Relaxed structures: Fm-3m SrF2(110) on I4/mmm Ba2SnO4(001)

3 cells of SrF2(110) on 4 of Ba2SnO4(001), with [001] along [1-10]; the film is strained by +1.5% and −4.3% in the plane and +1.5% along its normal. The learned potential PET-MAD placed the film on the substrate, for up to three pairs of terminations. DFT then relaxed up to 6 Å on each side of the interface, with the rest of the substrate held and the rest of the film rigid, and the same atoms of each slab alone.

The interface (24 Ba, 54 F, 48 O, 12 Sn and 27 Sr atoms), relaxed in r2SCAN+rVV10:
165
Lattice="4.1438 4.1438 0 -8.2876 8.2876 0 0 0 50.4" pbc="T T F"
O -0.004 0.003 6.961
O -4.148 4.147 6.961
O -0.004 4.147 6.961
O -4.148 8.291 6.961
Ba -2.071 2.072 7.058
Ba 2.072 2.072 7.058
Ba -6.215 6.216 7.058
Ba -2.071 6.216 7.058
O -0.002 2.074 9.003
O -2.075 4.144 9.002
Sn -0.004 4.145 9
O 2.069 4.144 9.002
Sn 4.14 4.145 9
O -4.146 6.217 9.003
O -0.002 6.217 9.003
O -6.219 8.288 9.002
Sn -4.147 8.289 9
O -2.075 8.288 9.002
Sn -0.004 8.289 9
O -4.146 10.361 9.003
Ba 2.067 2.071 10.945
Ba -2.076 6.215 10.945
Ba 2.067 6.215 10.945
Ba -2.076 10.359 10.945
O -0.001 0.005 11.069
O -4.145 4.149 11.069
O -0.001 4.149 11.069
O -4.145 8.293 11.069
O -2.072 2.072 13.565
O 2.072 2.072 13.565
O -6.216 6.216 13.565
O -2.072 6.216 13.565
Ba 0 0 13.69
Ba -4.144 4.144 13.69
Ba 0 4.144 13.69
Ba -4.144 8.288 13.69
Sn -2.072 2.072 15.636
O 0 2.072 15.636
Sn 2.072 2.072 15.636
O -2.072 4.144 15.636
O 2.072 4.144 15.636
Sn -6.216 6.216 15.636
O -4.144 6.216 15.636
Sn -2.072 6.216 15.636
O 0 6.216 15.636
O -6.216 8.288 15.636
O -2.072 8.288 15.636
O -4.144 10.36 15.636
Ba 0 0 17.582
Ba -4.144 4.144 17.582
Ba 0 4.144 17.582
Ba -4.144 8.288 17.582
O -2.072 2.072 17.707
O 2.072 2.072 17.707
O -6.216 6.216 17.707
O -2.072 6.216 17.707
O -4.092 4.195 20.138
O 0.039 4.022 20.215
O -4.263 8.323 20.216
Ba -2.025 2.052 20.328
Ba -2.081 6.205 20.286
Ba -6.233 6.261 20.329
O -8.254 8.318 20.301
Ba -6.234 10.34 20.365
O 0.019 6.213 22.093
O -2.073 8.302 22.096
O -2.051 4.139 22.219
O -4.147 6.234 22.223
Sn -0.005 8.28 22.184
O 2.061 4.124 22.319
Sn 0.014 4.168 22.288
Sn -4.117 8.3 22.289
O -4.16 10.346 22.32
Sn -4.182 12.391 22.382
O -0.001 2.063 22.46
O -6.222 8.284 22.461
Ba -2.101 6.184 24.082
Ba -2.062 2.179 24.223
Ba -6.105 6.223 24.225
O -0.051 8.232 24.185
Ba -6.345 10.224 24.287
O -0.033 4.394 24.351
O -3.894 8.254 24.353
O 4.014 4.014 24.451
F -2.441 5.857 26.728
F 2.471 5.569 26.797
F -2.731 10.766 26.798
F 0.817 3.134 26.909
Sr 3.251 3.263 26.903
Sr 0.019 5.441 26.93
Sr -2.864 8.315 26.927
F -5.173 9.117 26.899
F -0.509 7.796 27.065
Sr -3.458 4.843 28.837
Sr -0.496 2.262 28.931
F -0.982 4.613 28.92
F 1.139 6.558 28.943
F -3.69 7.318 28.919
Sr -6.041 7.803 28.931
F -1.744 9.439 28.945
F 4.001 4.015 28.975
F 1.951 1.96 29.052
Sr 2.907 2.92 31.04
F 0.447 3.251 31.018
F 2.588 5.361 31.004
Sr 0.113 5.665 31.012
F -2.34 5.962 30.978
F -0.208 8.092 30.992
Sr -2.636 8.414 31.012
F -5.05 8.746 31.018
F -2.941 10.888 31.004
F 1.879 1.894 33.074
Sr -0.562 2.213 33.074
F 3.903 3.916 33.074
F -0.883 4.657 33.074
Sr -3.325 4.976 33.074
F 1.141 6.678 33.074
F -3.646 7.419 33.074
Sr -6.087 7.739 33.074
F -1.622 9.441 33.074
Sr 2.891 2.904 35.146
F 0.45 3.225 35.146
F 2.57 5.347 35.146
Sr 0.128 5.667 35.146
F -2.312 5.988 35.146
F -0.193 8.11 35.146
Sr -2.634 8.429 35.146
F -5.075 8.75 35.146
F -2.955 10.872 35.146
F 1.879 1.894 37.218
Sr -0.562 2.213 37.218
F 3.903 3.916 37.218
F -0.883 4.657 37.218
Sr -3.325 4.976 37.218
F 1.141 6.678 37.218
F -3.646 7.419 37.218
Sr -6.087 7.739 37.218
F -1.622 9.441 37.218
Sr 2.891 2.905 39.266
F 0.448 3.223 39.301
F 2.576 5.352 39.299
Sr 0.128 5.668 39.266
F -2.315 5.985 39.301
F -0.187 8.114 39.299
Sr -2.634 8.43 39.266
F -5.077 8.748 39.301
F -2.95 10.877 39.299
F 1.881 1.892 41.33
F 3.905 3.915 41.327
F -0.882 4.654 41.33
F 1.143 6.678 41.327
F -3.645 7.417 41.33
F -1.62 9.441 41.327
Sr -0.562 2.213 41.426
Sr -3.324 4.975 41.426
Sr -6.087 7.738 41.426
Sr 2.893 2.903 43.272
Sr 0.131 5.666 43.272
Sr -2.632 8.428 43.272
F 0.52 3.291 43.427
F 2.508 5.281 43.419
F -2.243 6.053 43.427
F -0.255 8.044 43.419
F -5.005 8.816 43.427
F -3.017 10.806 43.419

The strained slab of Fm-3m SrF2(110) alone (54 F and 27 Sr atoms), relaxed in r2SCAN+rVV10:
81
Lattice="4.1438 4.1438 0 -8.2876 8.2876 0 0 0 30.24" pbc="T T F"
F 0.518 3.289 6.839
F 2.506 5.279 6.844
F -2.245 6.052 6.839
F -0.257 8.041 6.844
F -5.007 8.814 6.839
F -3.019 10.804 6.844
Sr 2.892 2.902 6.995
Sr 0.13 5.665 6.995
Sr -2.633 8.427 6.995
Sr -0.563 2.212 8.837
Sr -3.325 4.975 8.837
Sr -6.088 7.737 8.837
F 1.879 1.891 8.935
F 3.905 3.916 8.936
F -0.884 4.654 8.935
F 1.142 6.679 8.936
F -3.646 7.416 8.935
F -1.62 9.441 8.936
Sr 2.889 2.903 10.999
F 0.446 3.221 10.968
F 2.573 5.349 10.968
Sr 0.127 5.665 10.999
F -2.317 5.983 10.968
F -0.19 8.112 10.968
Sr -2.636 8.428 10.999
F -5.08 8.746 10.968
F -2.952 10.874 10.968
F 1.877 1.892 13.048
Sr -0.564 2.212 13.048
F 3.901 3.914 13.048
F -0.885 4.655 13.048
Sr -3.327 4.974 13.048
F 1.139 6.677 13.048
F -3.648 7.417 13.048
Sr -6.089 7.737 13.048
F -1.624 9.439 13.048
Sr 2.889 2.902 15.12
F 0.448 3.224 15.12
F 2.568 5.345 15.12
Sr 0.127 5.665 15.12
F -2.314 5.986 15.12
F -0.195 8.108 15.12
Sr -2.636 8.428 15.12
F -5.077 8.749 15.12
F -2.957 10.87 15.12
F 1.877 1.892 17.192
Sr -0.564 2.212 17.192
F 3.901 3.914 17.192
F -0.885 4.655 17.192
Sr -3.327 4.974 17.192
F 1.139 6.677 17.192
F -3.648 7.417 17.192
Sr -6.089 7.737 17.192
F -1.624 9.439 17.192
Sr 2.889 2.903 19.24
Sr 0.126 5.666 19.24
Sr -2.636 8.428 19.24
F 0.446 3.221 19.275
F 2.574 5.35 19.273
F -2.317 5.983 19.275
F -0.189 8.113 19.273
F -5.079 8.746 19.275
F -2.951 10.875 19.273
F 1.879 1.89 21.304
F 3.903 3.914 21.301
F -0.884 4.653 21.304
F 1.14 6.676 21.301
F -3.647 7.415 21.304
F -1.622 9.439 21.301
Sr -0.564 2.211 21.4
Sr -3.326 4.973 21.4
Sr -6.089 7.736 21.4
Sr 2.891 2.902 23.246
Sr 0.129 5.664 23.246
Sr -2.634 8.427 23.246
F 0.518 3.289 23.401
F 2.506 5.28 23.393
F -2.245 6.052 23.401
F -0.257 8.042 23.393
F -5.008 8.814 23.401
F -3.019 10.805 23.393
